Relaxed structures: P213 CoSi(110) on Fm-3m ScS(100)

3 cells of CoSi(110) on 6 of ScS(100), with [1-11] along [011]; the film is strained by +3.0% and −2.9% in the plane and +0.1% along its normal. The learned potential PET-MAD placed the film on the substrate, for up to three pairs of terminations. DFT then relaxed up to 6 Å on each side of the interface, with the rest of the substrate held and the rest of the film rigid, and the same atoms of each slab alone.

The interface (48 Co, 30 S, 30 Sc and 48 Si atoms), relaxed in r2SCAN+rVV10:
156
Lattice="7.3609 0 0 0 11.0414 0 0 0 38.4" pbc="T T F"
S 1.84 1.835 6.806
S 5.52 1.835 6.806
S 1.84 5.516 6.806
S 5.52 5.516 6.806
S 1.84 9.196 6.806
S 5.52 9.196 6.806
Sc 0 3.675 7.111
Sc 3.68 3.675 7.111
Sc 0 7.355 7.111
Sc 3.68 7.355 7.111
Sc 0 11.036 7.111
Sc 3.68 11.036 7.111
Sc 1.841 1.836 9.491
Sc 5.522 1.836 9.491
Sc 1.841 5.517 9.491
Sc 5.522 5.517 9.491
Sc 1.841 9.197 9.491
Sc 5.522 9.197 9.491
S 3.679 3.676 9.573
S 7.36 3.676 9.573
S 3.679 7.356 9.573
S 7.36 7.356 9.573
S 3.679 11.037 9.573
S 7.36 11.037 9.573
Sc 0 0 12.117
Sc 3.68 0 12.117
S 1.84 1.84 12.117
S 5.521 1.84 12.117
Sc 0 3.68 12.117
Sc 3.68 3.68 12.117
S 1.84 5.521 12.117
S 5.521 5.521 12.117
Sc 0 7.361 12.117
Sc 3.68 7.361 12.117
S 1.84 9.201 12.117
S 5.521 9.201 12.117
S 0.026 0.006 14.673
S 3.7 3.679 14.706
S 7.354 3.703 14.742
Sc 1.851 5.523 14.715
S 3.667 7.388 14.723
Sc 1.833 9.219 14.685
Sc 5.53 9.21 14.744
S 3.69 0.017 14.787
Sc 5.567 1.825 14.823
Sc 1.846 1.882 14.798
Sc 5.495 5.539 14.75
S 7.353 7.368 14.765
S 1.742 5.619 17.23
S 1.763 9.335 17.208
S 5.891 1.608 17.283
S 2.058 2.1 17.322
S 5.37 5.562 17.282
S 5.478 9.155 17.291
Sc 7.278 3.741 17.41
Sc 3.591 7.432 17.351
Sc 3.785 0.08 17.647
Sc 7.351 7.471 17.894
Sc 0.576 0.593 18.883
Sc 3.352 4.311 18.907
Si 6.484 5.503 19.848
Si 1.651 9.183 19.828
Si 4.036 1.851 19.868
Si 3.021 6.963 20.208
Si 0.579 3.361 20.252
Co 0.746 7.123 20.345
Si 5.431 10.71 20.331
Co 3.193 10.811 20.322
Co 5.692 3.414 20.396
Co 2.115 4.859 21.047
Co 4.539 8.518 20.987
Co 7 1.178 21.061
Co 7.119 9.477 21.132
Co 2.188 2.105 21.214
Co 4.658 5.735 21.194
Si 3.89 3.646 21.822
Si 6.326 7.351 21.779
Si 1.43 11.024 21.798
Co 2.165 8.764 21.933
Co 4.622 1.39 21.961
Co 7.096 5.108 21.955
Si 6.349 2.85 22.485
Si 1.451 6.529 22.472
Si 3.899 10.178 22.452
Si 3.901 7.384 22.812
Si 6.346 0.023 22.856
Si 1.442 3.708 22.854
Co 0.744 1.558 23.423
Si 2.966 1.557 23.449
Co 3.203 5.241 23.421
Si 5.426 5.251 23.438
Si 0.516 8.923 23.425
Co 5.659 8.916 23.398
Co 4.617 3.035 24.087
Co 7.069 6.724 24.083
Co 2.161 10.391 24.077
Co 4.606 0.227 24.361
Co 7.063 3.927 24.366
Co 2.163 7.601 24.358
Si 6.333 1.781 24.97
Co 2.166 3.252 24.971
Si 1.429 5.467 24.968
Co 4.62 6.938 24.956
Si 3.883 9.141 24.963
Co 7.077 10.61 24.965
Si 1.437 0.989 25.56
Si 3.891 4.67 25.56
Si 6.345 8.35 25.56
Si 3.885 1.885 25.943
Si 6.339 5.566 25.943
Si 1.432 9.246 25.943
Si 0.52 3.399 26.534
Co 5.65 3.396 26.51
Co 0.743 7.077 26.51
Si 2.974 7.08 26.534
Co 3.196 10.757 26.51
Si 5.427 10.76 26.534
Co 7.075 1.187 27.163
Co 2.168 4.867 27.163
Co 4.621 8.548 27.163
Co 2.16 2.07 27.41
Co 4.614 5.75 27.41
Co 7.068 9.431 27.41
Co 4.612 1.423 28.046
Co 7.066 5.104 28.046
Co 2.159 8.784 28.046
Si 3.894 3.612 28.077
Si 6.348 7.293 28.077
Si 1.441 10.973 28.077
Si 6.319 2.84 28.641
Si 1.412 6.52 28.641
Si 3.865 10.201 28.641
Si 6.34 0.033 28.994
Si 1.432 3.714 28.994
Si 3.886 7.394 28.994
Co 0.753 1.543 29.51
Co 3.206 5.224 29.51
Co 5.66 8.904 29.51
Si 3.014 1.535 29.77
Si 5.467 5.216 29.77
Si 0.56 8.896 29.77
Co 4.618 3.053 30.266
Co 7.071 6.734 30.266
Co 2.164 10.414 30.266
Co 4.656 0.163 30.453
Co 7.11 3.843 30.453
Co 2.202 7.524 30.453
Si 6.295 1.746 31.08
Co 2.167 3.272 31.068
Si 1.387 5.427 31.08
Co 4.621 6.952 31.068
Si 3.841 9.107 31.08
Co 7.074 10.633 31.068
Si 1.381 1.096 31.652
Si 3.834 4.777 31.652
Si 6.288 8.457 31.652

The strained slab of P213 CoSi(110) alone (48 Co and 48 Si atoms), relaxed in r2SCAN+rVV10:
96
Lattice="7.3609 0 0 0 11.0414 0 0 0 25.6" pbc="T T F"
Si 4.054 1.853 6.834
Si 6.507 5.533 6.834
Si 1.6 9.214 6.834
Si 0.553 3.354 7.384
Co 5.683 3.431 7.43
Si 3.007 7.034 7.384
Co 0.775 7.112 7.43
Si 5.46 10.715 7.384
Co 3.229 10.792 7.43
Co 7.023 1.22 8.087
Co 2.116 4.901 8.087
Co 4.57 8.581 8.087
Co 2.212 2.089 8.252
Co 4.665 5.77 8.252
Co 7.119 9.45 8.252
Si 1.428 0.004 8.826
Si 3.881 3.684 8.826
Si 6.335 7.365 8.826
Co 4.633 1.444 8.978
Co 7.087 5.124 8.978
Co 2.18 8.805 8.978
Si 6.356 2.862 9.51
Si 1.449 6.542 9.51
Si 3.903 10.223 9.51
Si 6.369 0.051 9.879
Si 1.462 3.732 9.879
Si 3.915 7.412 9.879
Co 0.755 1.586 10.478
Si 2.977 1.586 10.473
Co 3.208 5.266 10.478
Si 5.431 5.266 10.473
Si 0.523 8.947 10.473
Co 5.662 8.947 10.478
Co 4.625 3.056 11.129
Co 7.079 6.736 11.129
Co 2.171 10.417 11.129
Co 4.625 0.264 11.397
Co 7.078 3.945 11.397
Co 2.171 7.625 11.397
Si 6.345 1.812 12.018
Co 2.175 3.282 12.006
Si 1.438 5.493 12.018
Co 4.629 6.962 12.006
Si 3.892 9.173 12.018
Co 7.083 10.643 12.006
Si 1.446 1.015 12.606
Si 3.9 4.696 12.606
Si 6.353 8.376 12.606
Si 3.894 1.912 12.989
Si 6.347 5.592 12.989
Si 1.44 9.272 12.989
Si 0.528 3.425 13.58
Co 5.659 3.422 13.557
Co 0.751 7.103 13.557
Si 2.982 7.106 13.58
Co 3.205 10.783 13.557
Si 5.436 10.786 13.58
Co 7.084 1.213 14.209
Co 2.176 4.893 14.209
Co 4.63 8.574 14.209
Co 2.169 2.096 14.457
Co 4.622 5.776 14.457
Co 7.076 9.457 14.457
Co 4.621 1.45 15.092
Si 3.903 3.639 15.123
Co 7.075 5.13 15.092
Si 6.357 7.319 15.123
Co 2.167 8.81 15.092
Si 1.449 10.999 15.123
Si 6.328 2.866 15.687
Si 1.42 6.547 15.687
Si 3.874 10.227 15.687
Si 6.348 0.059 16.04
Si 1.441 3.74 16.04
Si 3.894 7.42 16.04
Co 0.761 1.569 16.556
Co 3.215 5.25 16.556
Co 5.669 8.93 16.556
Si 3.022 1.561 16.816
Si 5.476 5.242 16.816
Si 0.569 8.922 16.816
Co 4.626 3.079 17.312
Co 7.08 6.76 17.312
Co 2.173 10.44 17.312
Co 4.665 0.189 17.5
Co 7.118 3.869 17.5
Co 2.211 7.55 17.5
Si 6.303 1.772 18.127
Co 2.175 3.298 18.114
Si 1.396 5.453 18.127
Co 4.629 6.978 18.114
Si 3.849 9.133 18.127
Co 7.083 10.659 18.114
Si 1.389 1.122 18.698
Si 3.843 4.803 18.698
Si 6.296 8.483 18.698
